Relaxed structures from a DFT study of Ni on Si's site at the 90° Shockley partial in Si (Fd-3m)

They can include metastable forms and reference structures, such as a clean host or a free molecule. Learned potentials proposed many of the starting structures, and made any amorphous part.

The defect in the dipole's cell (NiSi575, net moment 2 μB), relaxed in r2SCAN:
576
Lattice="18.8602 -18.9094 0.0129 21.0645 18.9094 -0.0214 0 0 15.3992" pbc="T T T"
Si 19.638 -16.148 0.019
Si 21.817 -15.326 0.031
Si 15.07 -12.998 0.013
Si 21.716 -12.958 0.036
Si 17.289 -12.202 0.016
Si 23.908 -12.151 0.02
Si 10.555 -9.865 0.018
Si 17.259 -9.837 0.007
Si 23.872 -9.811 0.023
Si 26.13 -6.696 -0.001
Si 8.262 -5.882 0.01
Si 15.085 -5.908 0.014
Si 21.75 -5.898 0.007
Si 28.342 -5.932 0.022
Si 28.386 -3.587 0.03
Si 15.176 -3.541 0.008
Si 21.857 -3.54 0.006
Si 3.681 -2.755 0.021
Si 17.452 -2.775 0.012
Si 24.091 -2.75 0
Si 17.745 -0.419 0.019
Si 1.082 0.399 0.03
Si 19.98 0.396 -0.005
Si 20.26 2.746 0.007
Si 34.015 2.704 0.014
Si 7.335 2.795 0.004
Si 13.743 2.892 0.017
Si 29.333 3.432 0.046
Si 22.51 3.544 0.006
Si 36.224 3.548 0.004
Si 15.953 3.6 0.008
Si 29.362 5.83 0.021
Si 16.014 5.937 0.01
Si 22.617 5.902 0.004
Si 31.609 6.643 -0.001
Si 18.224 6.709 0.004
Si 24.862 6.679 0.007
Si 24.894 9.046 0.004
Si 11.638 9.061 -0.007
Si 18.247 9.055 0.005
Si 13.845 9.822 0.026
Si 20.455 9.849 -0.001
Si 27.13 9.829 0.015
Si 20.423 12.205 -0.004
Si 27.106 12.205 0.002
Si 16.02 12.939 -0.011
Si 22.632 12.995 -0.005
Si 22.537 15.355 -0.007
Si 18.105 16.133 -0.011
Si 3.347 -0.395 0.082
Si 7.628 0.431 0.072
Si 13.827 12.156 0.058
Si 30.599 -2.855 0.157
Si 13.35 0.609 0.264
Si 31.137 -0.611 0.661
Si 11.135 0.616 1.255
Si 33.34 -0.608 1.661
Si 11.724 -3.427 1.806
Si 10.576 2.867 1.76
Si 16.322 -16.146 1.942
Si 18.524 -15.345 1.943
Si 18.415 -12.988 1.94
Si 25.013 -12.952 1.928
Si 13.896 -12.258 1.937
Si 13.909 -9.867 1.934
Si 27.175 -9.817 1.911
Si 29.397 -9.096 1.928
Si 9.436 -9.041 1.944
Si 29.4 -6.777 1.933
Si 16.19 -6.708 1.948
Si 22.844 -6.683 1.93
Si 9.44 -6.636 1.93
Si 25.057 -5.903 1.923
Si 11.694 -5.826 1.87
Si 25.146 -3.552 1.927
Si 4.835 -3.533 1.949
Si 33.749 -2.898 1.928
Si 20.775 -2.755 1.93
Si 14.063 -2.707 1.909
Si 21.05 -0.401 1.913
Si 27.615 -0.426 1.884
Si 23.322 0.39 1.863
Si 37.709 0.403 1.915
Si 16.968 2.749 1.938
Si 23.622 2.74 1.918
Si 4.067 2.772 1.939
Si 32.733 3.384 1.93
Si 19.193 3.544 1.934
Si 25.916 3.491 1.915
Si 6.221 3.614 1.907
Si 12.71 3.728 1.922
Si 32.72 5.8 1.92
Si 19.296 5.9 1.93
Si 25.989 5.868 1.921
Si 12.732 6.036 1.932
Si 14.947 6.736 1.935
Si 21.521 6.697 1.928
Si 8.333 6.77 1.864
Si 28.27 9.029 1.938
Si 14.951 9.064 1.946
Si 21.555 9.057 1.927
Si 17.151 9.847 1.93
Si 23.781 9.846 1.926
Si 17.117 12.19 1.928
Si 23.756 12.211 1.924
Si 19.31 12.988 1.923
Si 25.98 13.01 1.927
Si 19.212 15.339 1.915
Si 21.397 16.145 1.916
Si 21.081 18.504 1.926
Si 20.594 -12.132 1.963
Si 20.497 -9.746 1.988
Si 16.166 -9.084 1.958
Si 22.753 -9.028 1.951
Si 18.446 -5.955 1.957
Si 31.593 -6.013 2.021
Si 18.535 -3.571 1.95
Si 27.362 -2.784 1.957
Si 7.058 -2.703 1.957
Si 14.531 -0.378 2.01
Si 4.475 0.422 2.002
Si 16.75 0.393 1.963
Si 30.385 2.646 2.031
Si 28.251 6.629 1.96
Si 31.575 -3.688 2.09
Si 6.789 -0.335 2.107
Si 29.812 0.339 2.322
Si 11.234 -0.342 3.463
Si 34.25 0.332 3.678
Si 9.464 3.685 3.695
Si 17.363 -9.884 3.848
Si 26.069 -9.067 3.84
Si 12.788 -9.035 3.846
Si 19.609 -6.809 3.842
Si 12.803 -6.635 3.824
Si 24.088 -2.75 3.848
Si 10.662 -2.65 3.753
Si 24.302 -0.398 3.824
Si 36.565 -0.417 3.785
Si 1.102 0.408 3.847
Si 26.518 0.374 3.775
Si 33.982 2.697 3.829
Si 13.684 2.78 3.828
Si 22.524 3.539 3.845
Si 36.206 3.522 3.837
Si 22.629 5.904 3.847
Si 9.444 6.01 3.765
Si 24.876 6.683 3.844
Si 24.911 9.06 3.845
Si 20.414 12.194 3.848
Si 27.149 12.253 3.847
Si 22.621 12.986 3.846
Si 22.519 15.343 3.841
Si 18.108 16.146 3.838
Si 19.644 -16.141 3.87
Si 21.822 -15.321 3.872
Si 15.051 -13.023 3.858
Si 21.71 -12.963 3.866
Si 17.275 -12.236 3.862
Si 23.91 -12.182 3.859
Si 10.555 -9.871 3.863
Si 23.861 -9.839 3.858
Ni 19.468 -9.062 3.873
Si 26.091 -6.74 3.85
Si 28.307 -6.04 3.854
Si 15.069 -5.883 3.862
Si 21.769 -5.888 3.855
Si 8.325 -5.803 3.864
Si 28.331 -3.733 3.864
Si 34.817 -3.612 3.88
Si 15.135 -3.505 3.869
Si 21.865 -3.534 3.851
Si 8.312 -3.387 3.854
Si 3.655 -2.764 3.865
Si 17.43 -2.761 3.866
Si 3.333 -0.402 3.871
Si 17.729 -0.405 3.921
Si 13.432 0.422 3.901
Si 19.998 0.392 3.871
Si 20.273 2.746 3.855
Si 26.989 2.701 3.877
Si 7.29 2.897 3.858
Si 15.902 3.549 3.857
Si 29.358 5.822 3.916
Si 15.991 5.903 3.859
Si 31.61 6.634 3.854
Si 18.207 6.687 3.853
Si 11.638 6.772 3.852
Si 18.236 9.038 3.851
Si 11.633 9.092 3.859
Si 13.852 9.815 3.878
Si 20.445 9.838 3.852
Si 27.152 9.86 3.855
Si 13.841 12.137 3.91
Si 16.019 12.955 3.862
Si 30.466 -2.872 4.025
Si 29.325 3.423 3.979
Si 7.701 0.606 4.123
Si 29.91 -0.62 4.53
Si 9.905 0.608 5.123
Si 27.697 -0.614 5.522
Si 10.442 2.853 5.628
Si 20.503 -9.777 5.746
Si 18.462 -5.964 5.75
Si 11.714 -3.437 5.737
Si 33.414 -0.433 5.715
Si 37.696 0.395 5.705
Si 8.348 6.751 5.714
Si 21.102 18.512 5.743
Si 16.298 -16.156 5.788
Si 18.506 -15.357 5.795
Si 18.407 -12.998 5.79
Si 25.012 -12.937 5.794
Si 13.941 -12.211 5.784
Si 20.593 -12.154 5.779
Si 13.938 -9.836 5.761
Si 27.182 -9.826 5.758
Si 16.194 -9.07 5.755
Si 22.748 -9.05 5.773
Si 29.391 -9.066 5.794
Si 9.434 -9.047 5.788
Si 16.206 -6.704 5.766
Si 22.824 -6.708 5.784
Si 29.396 -6.744 5.802
Si 9.439 -6.646 5.785
Si 31.601 -6.003 5.844
Si 25.033 -5.939 5.778
Si 11.688 -5.835 5.761
Si 4.819 -3.55 5.78
Si 18.551 -3.582 5.763
Si 25.093 -3.605 5.779
Si 27.302 -2.895 5.769
Si 20.788 -2.756 5.777
Si 33.704 -2.796 5.784
Si 7.028 -2.706 5.771
Si 14.024 -2.702 5.815
Si 21.067 -0.403 5.79
Si 4.315 0.416 5.822
Si 16.592 0.399 5.843
Si 23.306 0.403 5.772
Si 16.955 2.743 5.784
Si 4.071 2.783 5.782
Si 23.601 2.753 5.78
Si 19.189 3.537 5.776
Si 25.875 3.528 5.781
Si 32.858 3.506 5.787
Si 6.23 3.636 5.801
Si 12.656 3.582 5.754
Si 12.699 5.928 5.762
Si 19.294 5.897 5.776
Si 25.973 5.894 5.78
Si 32.783 5.88 5.776
Si 14.913 6.693 5.784
Si 21.522 6.688 5.773
Si 28.23 6.665 5.81
Si 14.934 9.033 5.799
Si 21.555 9.049 5.773
Si 28.261 9.05 5.787
Si 17.142 9.815 5.777
Si 23.781 9.834 5.772
Si 17.121 12.157 5.773
Si 23.752 12.199 5.768
Si 19.306 12.987 5.771
Si 25.973 12.994 5.77
Si 19.216 15.345 5.766
Si 21.404 16.148 5.767
Si 31.579 -3.68 5.898
Si 6.524 -0.37 5.883
Si 14.268 -0.34 5.946
Si 30.635 2.678 5.889
Si 31.23 0.369 6.176
Si 9.813 -0.373 7.309
Si 26.779 0.332 7.538
Si 10.411 -2.681 7.594
Si 24.456 -0.409 7.64
Si 34.517 0.37 7.602
Si 9.461 3.677 7.587
Si 9.435 6 7.641
Si 19.638 -16.149 7.719
Si 21.819 -15.332 7.715
Si 15.071 -12.998 7.716
Si 21.721 -12.967 7.703
Si 17.291 -12.203 7.718
Si 23.91 -12.153 7.709
Si 10.558 -9.865 7.712
Si 17.264 -9.838 7.714
Si 23.877 -9.812 7.7
Si 12.799 -9.055 7.689
Si 19.486 -9.05 7.73
Si 26.092 -9.036 7.681
Si 12.826 -6.671 7.669
Si 19.524 -6.693 7.716
Si 26.129 -6.697 7.702
Si 8.262 -5.882 7.708
Si 15.087 -5.909 7.692
Si 21.751 -5.899 7.708
Si 28.342 -5.932 7.723
Si 28.386 -3.587 7.731
Si 34.808 -3.635 7.685
Si 8.187 -3.508 7.698
Si 15.177 -3.542 7.698
Si 21.857 -3.541 7.71
Si 3.681 -2.755 7.72
Si 17.454 -2.779 7.692
Si 24.091 -2.75 7.701
Si 17.746 -0.422 7.704
Si 36.726 -0.412 7.663
Si 1.082 0.398 7.73
Si 19.98 0.395 7.693
Si 20.261 2.746 7.705
Si 27.026 2.693 7.667
Si 34.015 2.704 7.714
Si 7.335 2.794 7.701
Si 13.742 2.892 7.716
Si 29.334 3.432 7.746
Si 22.51 3.543 7.705
Si 36.224 3.547 7.706
Si 15.953 3.601 7.705
Si 29.362 5.83 7.721
Si 16.013 5.937 7.709
Si 22.617 5.902 7.704
Si 31.61 6.643 7.699
Si 11.641 6.739 7.683
Si 18.224 6.709 7.703
Si 24.862 6.678 7.706
Si 24.894 9.046 7.703
Si 11.638 9.061 7.69
Si 18.246 9.055 7.705
Si 13.845 9.823 7.725
Si 20.455 9.849 7.699
Si 27.13 9.829 7.713
Si 20.422 12.205 7.696
Si 27.105 12.206 7.701
Si 16.02 12.939 7.689
Si 22.632 12.996 7.695
Si 22.537 15.355 7.693
Si 18.105 16.133 7.689
Si 3.347 -0.395 7.78
Si 7.628 0.431 7.771
Si 13.826 12.156 7.758
Si 30.599 -2.856 7.858
Si 13.35 0.609 7.962
Si 31.137 -0.611 8.361
Si 11.135 0.616 8.954
Si 33.34 -0.607 9.362
Si 11.725 -3.426 9.502
Si 10.575 2.867 9.46
Si 16.323 -16.147 9.642
Si 18.523 -15.345 9.645
Si 18.42 -12.989 9.639
Si 25.015 -12.954 9.621
Si 13.895 -12.256 9.638
Si 20.625 -12.195 9.64
Si 13.893 -9.864 9.629
Si 20.598 -9.842 9.646
Si 27.177 -9.818 9.604
Si 16.131 -9.065 9.638
Si 29.398 -9.096 9.625
Si 9.436 -9.041 9.639
Si 22.802 -9.038 9.636
Si 29.401 -6.777 9.633
Si 16.171 -6.689 9.638
Si 22.836 -6.688 9.633
Si 9.441 -6.636 9.627
Si 18.416 -5.906 9.637
Si 25.052 -5.907 9.626
Si 11.695 -5.826 9.564
Si 25.143 -3.556 9.628
Si 4.835 -3.532 9.649
Si 18.522 -3.544 9.64
Si 33.749 -2.897 9.628
Si 20.772 -2.75 9.63
Si 14.064 -2.708 9.603
Si 21.049 -0.399 9.613
Si 27.613 -0.428 9.584
Si 23.32 0.391 9.563
Si 37.709 0.402 9.615
Si 16.968 2.748 9.632
Si 23.621 2.741 9.618
Si 4.069 2.77 9.631
Si 32.732 3.385 9.63
Si 19.193 3.544 9.632
Si 25.915 3.491 9.615
Si 6.221 3.613 9.605
Si 12.71 3.727 9.622
Si 32.72 5.8 9.621
Si 19.296 5.9 9.628
Si 25.989 5.868 9.621
Si 12.73 6.035 9.631
Si 14.947 6.734 9.635
Si 21.521 6.697 9.627
Si 8.334 6.77 9.561
Si 28.27 9.03 9.636
Si 14.95 9.063 9.646
Si 21.555 9.057 9.626
Si 17.15 9.845 9.63
Si 23.781 9.846 9.626
Si 17.117 12.189 9.627
Si 23.757 12.212 9.623
Si 19.309 12.988 9.622
Si 25.981 13.01 9.626
Si 19.211 15.338 9.615
Si 21.397 16.143 9.616
Si 21.081 18.502 9.626
Si 31.594 -6.013 9.721
Si 27.359 -2.785 9.657
Si 7.059 -2.703 9.656
Si 14.532 -0.379 9.706
Si 4.476 0.421 9.699
Si 16.751 0.39 9.654
Si 30.384 2.645 9.731
Si 28.251 6.629 9.659
Si 31.576 -3.688 9.79
Si 6.79 -0.335 9.806
Si 29.81 0.338 10.022
Si 11.235 -0.343 11.162
Si 34.252 0.335 11.378
Si 9.463 3.685 11.395
Si 26.086 -9.068 11.54
Si 12.775 -9.032 11.545
Si 12.795 -6.633 11.523
Si 24.077 -2.758 11.548
Si 10.665 -2.651 11.452
Si 24.296 -0.403 11.523
Si 36.565 -0.418 11.484
Si 1.102 0.406 11.546
Si 26.514 0.37 11.475
Si 33.985 2.702 11.528
Si 13.684 2.778 11.527
Si 22.524 3.541 11.544
Si 36.209 3.531 11.536
Si 22.629 5.905 11.547
Si 9.441 6.01 11.465
Si 24.876 6.684 11.543
Si 24.913 9.06 11.545
Si 20.414 12.194 11.548
Si 27.15 12.253 11.546
Si 22.622 12.986 11.546
Si 22.52 15.344 11.541
Si 18.108 16.145 11.538
Si 19.645 -16.146 11.57
Si 21.829 -15.339 11.572
Si 15.062 -13.012 11.558
Si 21.73 -12.99 11.566
Si 17.285 -12.215 11.561
Si 23.92 -12.19 11.559
Si 10.547 -9.871 11.562
Si 17.26 -9.85 11.557
Si 23.888 -9.848 11.557
Si 19.482 -9.057 11.56
Si 19.523 -6.699 11.554
Si 26.094 -6.74 11.55
Si 28.309 -6.04 11.554
Si 15.058 -5.873 11.562
Si 21.747 -5.903 11.555
Si 8.328 -5.803 11.563
Si 28.332 -3.733 11.563
Si 34.817 -3.613 11.58
Si 15.131 -3.496 11.568
Si 21.851 -3.548 11.551
Si 8.313 -3.387 11.554
Si 3.656 -2.762 11.565
Si 17.423 -2.742 11.564
Si 3.335 -0.399 11.572
Si 17.726 -0.394 11.62
Si 13.434 0.419 11.6
Si 19.997 0.397 11.571
Si 20.273 2.748 11.554
Si 26.986 2.698 11.576
Si 7.288 2.897 11.558
Si 15.903 3.544 11.556
Si 29.355 5.821 11.615
Si 15.992 5.899 11.559
Si 31.607 6.634 11.554
Si 18.206 6.686 11.552
Si 11.636 6.772 11.552
Si 18.236 9.037 11.55
Si 11.629 9.091 11.56
Si 13.85 9.813 11.578
Si 20.445 9.838 11.551
Si 27.154 9.861 11.554
Si 13.841 12.136 11.61
Si 16.019 12.954 11.562
Si 30.466 -2.871 11.725
Si 29.323 3.421 11.679
Si 7.701 0.607 11.823
Si 29.909 -0.62 12.23
Si 9.905 0.608 12.822
Si 27.695 -0.615 13.221
Si 10.442 2.852 13.327
Si 11.714 -3.437 13.44
Si 33.414 -0.432 13.413
Si 37.696 0.394 13.404
Si 8.348 6.751 13.418
Si 21.102 18.51 13.443
Si 16.298 -16.156 13.486
Si 18.505 -15.356 13.492
Si 18.408 -12.998 13.49
Si 25.012 -12.938 13.502
Si 13.938 -12.208 13.482
Si 20.615 -12.203 13.492
Si 20.585 -9.851 13.48
Si 13.913 -9.832 13.468
Si 27.182 -9.826 13.466
Si 16.147 -9.05 13.478
Si 22.79 -9.056 13.482
Si 29.391 -9.066 13.498
Si 9.433 -9.047 13.49
Si 16.184 -6.684 13.476
Si 22.818 -6.71 13.481
Si 29.398 -6.744 13.502
Si 9.439 -6.645 13.486
Si 31.603 -6.003 13.543
Si 18.426 -5.902 13.474
Si 25.029 -5.942 13.475
Si 11.688 -5.834 13.465
Si 25.091 -3.607 13.477
Si 4.82 -3.549 13.48
Si 18.535 -3.546 13.476
Si 27.301 -2.897 13.468
Si 33.704 -2.795 13.483
Si 7.029 -2.705 13.47
Si 14.024 -2.702 13.52
Si 20.785 -2.749 13.477
Si 21.066 -0.4 13.489
Si 4.315 0.417 13.526
Si 16.593 0.397 13.549
Si 23.305 0.405 13.471
Si 16.956 2.742 13.487
Si 4.071 2.786 13.492
Si 23.601 2.754 13.479
Si 19.189 3.537 13.476
Si 25.875 3.528 13.48
Si 32.857 3.506 13.486
Si 6.23 3.636 13.503
Si 12.656 3.581 13.454
Si 12.699 5.927 13.462
Si 19.294 5.897 13.477
Si 25.973 5.894 13.479
Si 32.783 5.88 13.474
Si 14.913 6.691 13.484
Si 21.523 6.688 13.473
Si 28.229 6.665 13.509
Si 14.933 9.031 13.499
Si 21.555 9.049 13.473
Si 28.261 9.05 13.487
Si 17.142 9.814 13.476
Si 23.782 9.834 13.472
Si 17.121 12.156 13.472
Si 23.752 12.2 13.468
Si 19.306 12.987 13.471
Si 25.974 12.995 13.47
Si 19.216 15.344 13.466
Si 21.403 16.147 13.467
Si 31.58 -3.68 13.597
Si 6.524 -0.37 13.584
Si 14.269 -0.34 13.648
Si 30.635 2.678 13.588
Si 31.23 0.37 13.875
Si 9.813 -0.372 15.009
Si 26.779 0.332 15.237
Si 10.411 -2.681 15.296
Si 24.456 -0.408 15.338
Si 34.517 0.37 15.301
Si 9.461 3.677 15.288
Si 9.435 6 15.343
Si 12.794 -9.055 15.4
Si 19.479 -9.045 15.397
Si 26.088 -9.034 15.394
Si 12.824 -6.67 15.377
Si 19.522 -6.688 15.399
Si 34.808 -3.635 15.384
Si 8.187 -3.508 15.398
Si 36.726 -0.411 15.362
Si 27.026 2.693 15.366
Si 11.641 6.739 15.383
